Relaxed crystal structures

PtHfO4 (Imma), relaxed in r2SCAN:
{"group": "Imma", "cell": {"a": 6.667, "b": 6.405, "c": 6.512}, "sites": [["Pt", "4a", 0, 0, 0], ["Hf", "4e", 0, 0.25, 0.5356], ["O", "8h", 0, 0.0268, 0.3051], ["O", "8i", 0.1832, 0.25, -0.0343]]}

Pt2HfO6 (P42/mnm), relaxed in r2SCAN:
{"group": "P4_2/mnm", "cell": {"a": 4.672, "c": 9.481}, "sites": [["Hf", "2a", 0, 0, 0], ["Pt", "4e", 0, 0, 0.3312], ["O", "4f", 0.3138, 0.3138, 0], ["O", "8j", 0.3025, 0.3025, 0.334]]}

Pt2HfO6 (Pnnm), relaxed in r2SCAN:
{"group": "Pnnm", "cell": {"a": 13.784, "b": 4.667, "c": 3.181}, "sites": [["Hf", "2a", 0, 0, 0], ["Pt", "4g", 0.3286, 0.0033, 0], ["O", "4g", 0.1009, 0.3354, 0], ["O", "4g", 0.427, 0.3192, 0], ["O", "4g", 0.2456, 0.6522, 0]]}

PdHfO4 (Imma), relaxed in r2SCAN:
{"group": "Imma", "cell": {"a": 6.66, "b": 6.377, "c": 6.426}, "sites": [["Pd", "4a", 0, 0, 0], ["Hf", "4e", 0, 0.25, 0.5464], ["O", "8h", 0, 0.0331, 0.3057], ["O", "8i", 0.1812, 0.25, -0.0446]]}

PdHfO4 (Cmmm), relaxed in r2SCAN:
{"group": "Cmmm", "cell": {"a": 6.577, "b": 6.665, "c": 3.18}, "sites": [["Pd", "2a", 0, 0, 0], ["Hf", "2c", 0.5, 0, 0.5], ["O", "4g", 0.3012, 0, 0], ["O", "4j", 0, 0.1855, 0.5]]}

Pt2HfO6 (Cmmm), relaxed in r2SCAN:
{"group": "Cmmm", "cell": {"a": 6.562, "b": 6.596, "c": 9.547}, "sites": [["Pt", "2a", 0, 0, 0], ["Pt", "4k", 0, 0, 0.3362], ["Pt", "2c", 0.5, 0, 0.5], ["Hf", "4l", 0, 0.5, 0.1687], ["O", "4g", 0.3028, 0, 0], ["O", "8o", 0.3035, 0, 0.3354], ["O", "4j", 0, 0.1919, 0.5], ["O", "8n", 0, 0.1856, 0.1682]]}

PtHfO4 (P2/c), relaxed in r2SCAN:
{"group": "P2/c", "cell": {"a": 4.587, "b": 5.725, "c": 5.307, "beta": 91.43}, "sites": [["Hf", "2f", 0.5, 0.6561, 0.25], ["Pt", "2e", 0, 0.1414, 0.25], ["O", "4g", 0.225, 0.8888, 0.4286], ["O", "4g", 0.2646, 0.3832, 0.417]]}

PtO2 (Pbcn), relaxed in r2SCAN:
{"group": "Pbcn", "cell": {"a": 4.471, "b": 5.553, "c": 5.183}, "sites": [["Pt", "4c", 0, 0.1474, 0.25], ["O", "8d", 0.2539, 0.3978, 0.4285]]}

PtHfO4 (Pmn21), relaxed in r2SCAN:
{"group": "Pmn2_1", "cell": {"a": 3.192, "b": 9.294, "c": 4.714}, "sites": [["Hf", "2a", 0, 0.1324, 0], ["Pt", "2a", 0, 0.6156, 0.0022], ["O", "2a", 0, 0.2797, 0.3364], ["O", "2a", 0, 0.9702, 0.6943], ["O", "2a", 0, 0.7604, 0.3159], ["O", "2a", 0, 0.4937, 0.6513]]}

PtHfO4 (P2/m), relaxed in r2SCAN:
{"group": "P2/m", "cell": {"a": 13.955, "b": 3.19, "c": 4.708, "beta": 90.18}, "sites": [["Hf", "1a", 0, 0, 0], ["Hf", "2n", 0.177, 0.5, 0.5001], ["Pt", "2m", 0.345, 0, -0.0009], ["Pt", "1h", 0.5, 0.5, 0.5], ["O", "2m", 0.1088, 0, 0.304], ["O", "2n", 0.0677, 0.5, 0.8002], ["O", "2n", 0.2753, 0.5, 0.1643], ["O", "2m", 0.2483, 0, 0.6852], ["O", "2m", 0.4258, 0, 0.3523], ["O", "2n", 0.4173, 0.5, 0.8484]]}

Pt2HfO6 (Pmn21), relaxed in r2SCAN:
{"group": "Pmn2_1", "cell": {"a": 3.179, "b": 13.812, "c": 4.65}, "sites": [["Hf", "2a", 0, 0.0901, 0], ["Pt", "2a", 0, 0.4203, 0.0029], ["Pt", "2a", 0, 0.7382, 0.0021], ["O", "2a", 0, 0.1908, 0.3361], ["O", "2a", 0, 0.9791, 0.697], ["O", "2a", 0, 0.5042, 0.3557], ["O", "2a", 0, 0.3358, 0.6519], ["O", "2a", 0, 0.8371, 0.3153], ["O", "2a", 0, 0.6555, 0.6483]]}

Pt2HfO6 (P-31m), relaxed in r2SCAN:
{"group": "P-31m", "cell": {"a": 5.187, "c": 4.394}, "sites": [["Hf", "1a", 0, 0, 0], ["Pt", "2d", "1/3", "2/3", 0.5], ["O", "6k", 0.3394, 0, 0.2616]]}
